Relaxed point defects in SrO3 (Aea2)

Each is one defect in a periodic cell, named by the atoms that it adds and removes. Nearby atoms may have rearranged, and its site needn't be the most stable one. Unless it was free, the lattice is the bulk crystal's, which may come from another functional.

Y in place of one Sr atom (O48Sr15Y, charge +1), relaxed in r2SCAN:
64
Lattice="5.8624 6.5334 -5.9524 5.8624 -6.5334 -5.9524 -5.8624 6.5334 -5.9524" pbc="T T T"
Sr 5.89 3.269 -14.868
O 5.147 5.603 -14.271
O 3.633 8.84 -14.157
O 5.841 3.264 -12.07
O 2.944 6.508 -12.068
Y 0.003 -0.002 -11.886
Sr 2.906 3.24 -11.901
Sr 0.003 6.536 -11.895
Sr 2.904 9.806 -11.897
O 8.138 0.892 -11.253
O 2.019 0.872 -11.242
O 5.143 2.315 -11.2
O 0.619 4.124 -11.23
O 6.569 4.202 -11.22
O 3.662 5.569 -11.206
O 2.244 7.457 -11.208
O -0.619 8.942 -11.231
O 0.666 10.931 -11.235
O 0.004 -0.001 -9.182
O 5.864 -0.001 -9.086
O 8.809 3.244 -9.09
O 2.961 3.296 -9.089
O 0.001 6.533 -9.112
Sr 2.963 0.005 -8.933
Sr 8.764 -0.004 -8.93
Sr -0.025 3.265 -8.915
Sr 5.865 3.273 -8.933
Sr 2.951 6.52 -8.935
O 0.716 0.932 -8.318
O -0.733 5.611 -8.25
O 2.235 -2.306 -8.204
O 8.083 -2.34 -8.227
O 5.173 -0.956 -8.223
O 6.555 0.954 -8.223
O 3.645 2.338 -8.226
O 2.211 4.21 -8.23
O 0.734 7.455 -8.25
O -2.208 8.856 -8.231
O 3.627 8.862 -8.248
O 5.187 5.596 -7.995
O -3.071 6.495 -6.154
O 3.07 6.572 -6.155
O 5.816 -3.366 -6.137
O 2.917 0.021 -6.116
O 0.022 3.27 -6.117
O 5.906 3.368 -6.137
Sr -0.001 0 -6.03
Sr 2.958 3.292 -5.951
Sr 0 6.534 -5.977
Sr 2.959 -3.273 -5.944
O 5.196 -4.397 -5.281
O 3.621 -0.924 -5.255
O 2.205 0.965 -5.254
O -0.705 2.332 -5.267
O -2.274 5.643 -5.299
O 3.847 5.664 -5.292
O 0.72 4.218 -5.247
O 2.901 3.232 -3.138
O -2.946 3.287 -3.137
Sr 2.914 0.013 -2.978
Sr -0.004 3.262 -2.981
O 0.003 0.001 -2.935
O 2.241 -2.327 -2.297
O 0.68 0.94 -2.042

Y in place of one Sr atom (O48Sr15Y, charge -1), relaxed in r2SCAN:
64
Lattice="5.8624 6.5334 -5.9524 5.8624 -6.5334 -5.9524 -5.8624 6.5334 -5.9524" pbc="T T T"
Sr 5.952 3.3 -14.905
O 5.124 5.615 -14.231
O 3.673 8.829 -14.128
O 5.847 3.079 -12.199
O 2.81 6.464 -12.173
Sr 2.663 2.975 -12.126
Y 0.15 0.173 -12.038
Sr 5.76 6.452 -11.871
Sr 2.897 9.817 -11.903
Sr 0.006 6.571 -11.839
O 6.558 4.073 -11.406
O 3.459 5.415 -11.401
O 5.01 2.299 -11.29
O -0.578 8.991 -11.251
O 0.704 10.979 -11.279
O 8.063 0.915 -11.241
O -0.681 2.188 -11.161
O 0.598 4.183 -11.168
O 2.274 7.456 -11.228
O 2.12 0.745 -10.945
O 5.717 6.039 -9.357
O 0.007 6.506 -9.158
O 0.026 0.014 -9.108
O 5.873 0.005 -9.055
O 2.908 3.347 -9.078
Sr 8.754 0.03 -8.964
Sr 5.789 3.458 -9.048
Sr 3.117 6.44 -9.018
Sr -0.013 3.29 -8.868
Sr 3.059 -0.005 -8.796
O 8.165 -2.325 -8.373
O -2.097 8.861 -8.425
O -0.849 5.697 -8.293
O 0.805 7.402 -8.323
O 2.29 -2.327 -8.192
O 5.295 -0.998 -8.153
O 0.743 0.915 -8.207
O 6.507 1.04 -8.237
O 3.645 2.408 -8.237
O 2.184 4.261 -8.187
O 3.638 8.818 -8.246
O 5.256 5.651 -7.984
O 5.976 3.395 -6.173
O 2.99 6.616 -6.187
O 2.918 0.054 -6.127
O -0.003 3.306 -6.117
O 5.583 -3.173 -6.02
O -2.976 6.484 -5.967
Sr -0.009 6.548 -6.033
Sr 2.973 -3.3 -5.931
Sr 3.024 3.384 -5.95
O 3.889 5.8 -5.366
O 2.168 1.026 -5.33
O -0.714 2.347 -5.273
O 3.566 -0.886 -5.22
O 0.734 4.223 -5.247
O -2.16 5.559 -5.197
O 2.928 3.207 -3.282
O 3.02 -3.295 -3.133
O -2.891 3.275 -3.134
Sr 2.593 0.096 -2.954
Sr 0.093 3.117 -2.926
O 2.247 -2.372 -2.319
O 1.09 1.399 -1.536

Y in place of one Sr atom (O48Sr15Y, atomic moments summing to 0.9 μB), loosely relaxed in r2SCAN:
64
Lattice="5.8624 6.5334 -5.9524 5.8624 -6.5334 -5.9524 -5.8624 6.5334 -5.9524" pbc="T T T"
Sr 3.065 6.65 -14.975
Sr 5.883 3.275 -14.832
O 5.175 5.56 -14.126
O 3.624 8.899 -14.038
O 5.818 3.272 -12.07
O 2.968 6.506 -12.049
Y 11.617 0.116 -11.87
Sr 2.842 3.274 -11.93
Sr 5.867 6.514 -11.86
Sr 2.871 9.824 -11.836
O 8.04 0.835 -11.302
O 2.008 0.862 -11.244
O 5.086 2.341 -11.208
O 6.633 4.133 -11.219
O 0.707 4.329 -11.184
O 3.654 5.56 -11.166
O 2.223 7.443 -11.21
O -0.636 8.979 -11.217
O 0.627 10.985 -11.18
O -0.91 1.798 -10.927
O 5.873 0.065 -9.14
O 2.972 3.23 -9.103
O -0.043 6.532 -9.111
O 0.105 -0.101 -9.03
Sr -0.07 3.18 -9.042
Sr 5.894 -3.207 -8.888
Sr 2.878 -0.016 -8.908
Sr 5.85 3.277 -8.942
Sr -2.944 6.528 -8.897
Sr 2.872 6.491 -8.927
O 8.165 -2.231 -8.298
O 5.147 -0.864 -8.28
O 6.642 0.959 -8.28
O 2.182 4.131 -8.272
O -0.725 5.562 -8.258
O 3.675 8.814 -8.264
O 2.27 -2.365 -8.161
O 0.696 0.93 -8.178
O 3.659 2.29 -8.213
O 0.67 7.461 -8.236
O -2.238 8.879 -8.238
O 5.142 5.636 -8.045
O 5.988 -3.003 -6.241
O 2.962 6.503 -6.202
O 2.909 0.01 -6.077
O -0.009 3.268 -6.094
O 5.916 3.416 -6.103
O -3.03 6.506 -6.125
Sr 5.826 0.058 -5.998
Sr 2.906 3.268 -5.971
Sr -0.063 6.535 -5.97
Sr 3.125 -3.365 -5.9
O 3.759 5.594 -5.36
O 3.632 -0.929 -5.229
O 2.219 0.961 -5.2
O -0.72 2.345 -5.211
O 0.7 4.229 -5.244
O -2.283 5.635 -5.24
O 2.929 3.28 -3.174
O 2.938 -3.276 -3.064
O -2.91 3.256 -3.122
O 0.014 0.016 -2.964
O 2.196 -2.313 -2.256
O 0.68 0.956 -2.061

Y in place of one Sr atom (O48Sr15Y, charge +1), relaxed in HSE06:
64
Lattice="5.8624 6.5334 -5.9524 5.8624 -6.5334 -5.9524 -5.8624 6.5334 -5.9524" pbc="T T T"
Sr 5.883 3.271 -14.86
O 5.158 5.621 -14.287
O 3.623 8.856 -14.17
O 5.841 3.262 -12.064
O 2.945 6.51 -12.061
Y 0.002 -0.002 -11.884
Sr 2.911 3.25 -11.894
Sr 0.002 6.535 -11.883
Sr 2.906 9.81 -11.891
O 2.026 0.847 -11.254
O 8.147 0.874 -11.251
O 0.65 10.931 -11.251
O 5.156 2.33 -11.213
O 0.609 4.091 -11.234
O 6.556 4.183 -11.229
O 3.649 5.588 -11.215
O 2.251 7.438 -11.218
O -0.608 8.976 -11.232
O 0.003 -0.001 -9.182
O 5.864 0 -9.078
O 2.962 3.294 -9.081
O 0.001 6.533 -9.101
Sr 5.86 -3.268 -8.924
Sr 2.959 0.003 -8.924
Sr 8.768 -0.001 -8.923
Sr -0.017 3.262 -8.904
Sr 5.866 3.267 -8.922
Sr 2.949 6.524 -8.918
O 0.706 0.913 -8.333
O -0.718 5.627 -8.256
O 0.72 7.44 -8.255
O 3.61 8.879 -8.257
O 8.094 -2.353 -8.235
O 2.242 -2.324 -8.216
O 5.184 -0.937 -8.232
O 6.543 0.937 -8.232
O 3.632 2.352 -8.234
O 2.224 4.19 -8.239
O -2.222 8.876 -8.239
O 5.198 5.614 -7.993
O 5.817 -3.382 -6.13
O 2.918 0.022 -6.109
O 0.024 3.271 -6.11
O 5.907 3.383 -6.129
O -3.072 6.492 -6.142
O 3.072 6.575 -6.142
Sr -0.001 0 -6.031
Sr -0.002 6.533 -5.964
Sr 2.957 -3.278 -5.939
Sr 2.958 3.287 -5.943
O 5.214 -4.397 -5.298
O 3.613 -0.906 -5.266
O 2.215 0.944 -5.262
O -0.69 2.35 -5.276
O 0.71 4.204 -5.26
O -2.283 5.659 -5.3
O 3.838 5.688 -5.301
O 2.951 -3.288 -3.134
O 2.902 3.237 -3.129
O -2.95 3.286 -3.132
Sr 2.916 0.008 -2.964
O 0.002 0.001 -2.915
O 2.254 -2.347 -2.306
O 0.667 0.921 -2.04

Y in place of one Sr atom (O48Sr15Y, charge -1), relaxed in HSE06:
64
Lattice="5.8624 6.5334 -5.9524 5.8624 -6.5334 -5.9524 -5.8624 6.5334 -5.9524" pbc="T T T"
Sr 5.96 3.301 -14.895
O 5.148 5.626 -14.223
O 3.652 8.861 -14.152
O 5.84 3.094 -12.187
O 2.793 6.465 -12.164
Sr 2.668 2.976 -12.123
Sr 2.905 9.816 -11.898
Sr 5.77 6.445 -11.845
Sr 0.004 6.57 -11.834
O 6.552 4.052 -11.401
O 3.444 5.441 -11.407
O 5.019 2.316 -11.305
O -0.561 9.015 -11.258
O 0.701 10.968 -11.299
O 8.079 0.897 -11.242
O -0.666 2.194 -11.183
O 0.583 4.154 -11.182
O 2.279 7.443 -11.242
O 2.137 0.711 -10.978
O 5.674 6.016 -9.347
O 0.022 0.02 -9.082
O 5.871 0.008 -9.05
O 2.915 3.328 -9.068
O 0.004 6.508 -9.142
Sr 5.79 3.458 -9.03
Sr 3.107 6.452 -9.006
Sr 8.774 0.034 -8.949
Sr -0.012 3.287 -8.857
Sr 3.032 -0.007 -8.788
O 8.168 -2.332 -8.384
O -2.114 8.899 -8.438
O -0.825 5.705 -8.29
O 0.786 7.389 -8.324
O 3.631 8.831 -8.257
O 2.306 -2.347 -8.202
O 5.29 -0.967 -8.165
O 0.722 0.909 -8.199
O 6.51 1.015 -8.249
O 3.637 2.412 -8.234
O 2.204 4.233 -8.205
O 5.245 5.659 -7.989
O 5.984 3.401 -6.166
O 2.994 6.614 -6.171
Y 6.018 -6.357 -6.11
O 2.919 0.059 -6.116
O -0.004 3.295 -6.111
O 5.571 -3.186 -6.014
O -2.953 6.469 -5.961
Sr -0.011 6.545 -6.013
Sr 2.97 -3.294 -5.926
Sr 3.022 3.376 -5.945
O 3.883 5.821 -5.37
O 2.186 1.007 -5.327
O -0.698 2.357 -5.278
O 0.727 4.198 -5.267
O 3.559 -0.87 -5.233
O -2.164 5.561 -5.19
O 2.933 3.234 -3.282
O 3.01 -3.276 -3.132
O -2.9 3.261 -3.126
Sr 2.617 0.094 -2.949
Sr 0.081 3.128 -2.922
O 2.25 -2.374 -2.326
O 1.092 1.401 -1.554

Y in place of one Sr atom (O48Sr15Y, atomic moments summing to 0.9 μB), loosely relaxed in HSE06:
64
Lattice="5.8624 6.5334 -5.9524 5.8624 -6.5334 -5.9524 -5.8624 6.5334 -5.9524" pbc="T T T"
Sr 3.071 6.664 -14.986
Sr 5.885 3.276 -14.828
O 5.182 5.573 -14.132
O 3.587 8.918 -14.029
O 5.831 3.263 -12.049
O 2.963 6.522 -12.034
Sr 2.914 3.27 -11.941
Sr 5.86 6.522 -11.852
Y 11.581 0.147 -11.821
Sr 2.868 9.823 -11.815
O 8.021 0.793 -11.322
O 2.017 0.858 -11.253
O 5.125 2.339 -11.206
O 6.607 4.127 -11.209
O 0.753 4.348 -11.21
O 3.639 5.59 -11.173
O 2.221 7.431 -11.208
O -0.636 9.013 -11.232
O 0.617 10.97 -11.19
O -0.945 1.785 -10.892
O 5.859 0.062 -9.127
O 2.97 3.22 -9.109
O -0.049 6.528 -9.12
O 0.159 -0.149 -9.009
Sr -0.101 3.14 -9.033
O 8.791 3.265 -8.995
Sr 5.899 -3.207 -8.906
Sr 2.893 -0.025 -8.893
Sr 5.843 3.281 -8.919
Sr -2.953 6.536 -8.882
Sr 2.868 6.493 -8.922
O 8.176 -2.255 -8.315
O 5.168 -0.855 -8.271
O 6.623 0.944 -8.295
O 2.18 4.103 -8.305
O -0.716 5.567 -8.289
O 0.649 7.436 -8.256
O 3.676 8.832 -8.262
O -2.245 8.894 -8.265
O 2.282 -2.392 -8.158
O 0.693 0.897 -8.185
O 3.644 2.307 -8.226
O 5.148 5.676 -8.044
O 6.094 -2.893 -6.269
O 2.956 6.49 -6.204
O 2.938 -0.011 -6.069
O -0.011 3.253 -6.099
O 5.919 3.43 -6.098
O -3.021 6.535 -6.109
Sr 5.809 0.107 -5.995
Sr 2.889 3.261 -5.971
Sr -0.084 6.514 -5.975
Sr 3.097 -3.4 -5.874
O 3.727 5.595 -5.383
O 0.68 4.202 -5.272
O 3.64 -0.936 -5.229
O 2.247 0.917 -5.218
O -0.709 2.355 -5.225
O -2.308 5.655 -5.239
O 2.935 3.281 -3.179
O -2.912 3.247 -3.103
O 0.014 0.041 -2.938
O 2.2 -2.319 -2.254
O 0.66 0.962 -2.045

One Sr vacancy (O48Sr15), relaxed in r2SCAN:
63
Lattice="5.8624 6.5334 -5.9524 5.8624 -6.5334 -5.9524 -5.8624 -6.5334 -5.9524" pbc="T T T"
O 3.595 -4.157 -14.281
O 6.47 -5.594 -14.201
O 2.913 -6.525 -12.06
O 5.636 -3.516 -12.044
Sr 2.944 -3.356 -11.924
Sr 8.804 -3.078 -11.91
Sr 6.054 -0.102 -11.881
O 8.393 -0.67 -11.387
O 6.413 -2.548 -11.317
O 3.614 -0.907 -11.271
O 0.84 -8.765 -11.193
O 3.687 -7.42 -11.222
O 2.151 -5.657 -11.186
O 0.727 -2.497 -11.21
O 5.014 -4.393 -11.066
O -0.049 -6.575 -9.08
O 8.724 -3.278 -9.128
O 2.898 -3.244 -9.08
O -0.021 -0.065 -9.089
O 5.816 -0.003 -9.147
Sr 8.906 0.012 -9.067
Sr 0.013 -9.787 -8.969
Sr 3.047 -6.487 -8.941
Sr -0.013 -3.35 -8.941
Sr 5.858 -3.24 -8.915
Sr 2.801 -0.02 -8.941
Sr 5.849 3.163 -8.908
O 6.403 -5.742 -8.432
O 2.269 -8.832 -8.306
O 0.753 -5.688 -8.261
O -2.305 -4.227 -8.277
O 8.096 -2.294 -8.271
O 5.075 -0.916 -8.306
O 6.608 0.855 -8.289
O -0.753 -7.482 -8.195
O 3.639 -4.158 -8.238
O 2.167 -2.351 -8.204
O -0.685 -1.014 -8.209
O 3.598 2.31 -8.203
O -2.95 -6.513 -6.111
O -0.047 -3.368 -6.106
O 5.938 -3.1 -6.119
O 2.905 0.02 -6.149
O 5.951 3.106 -6.093
Sr -2.852 -3.183 -5.997
Sr 0.087 -0.017 -5.963
Sr 5.785 -0.029 -5.995
Sr 2.834 -3.411 -5.938
O 2.449 -5.733 -5.395
O -3.549 -5.577 -5.344
O -0.724 -4.327 -5.255
O 5.179 -3.971 -5.327
O 3.529 -0.988 -5.305
O 2.298 1.019 -5.289
O 5.062 2.289 -5.279
O 0.608 -2.406 -5.243
O -0.034 -0.097 -3.286
O -2.836 -3.242 -3.155
O 2.822 -3.222 -3.161
Sr 2.892 -0.056 -3.018
O 2.135 -2.337 -2.242
O -1.027 -1.244 -1.255
O -0.375 -0.513 -0.509
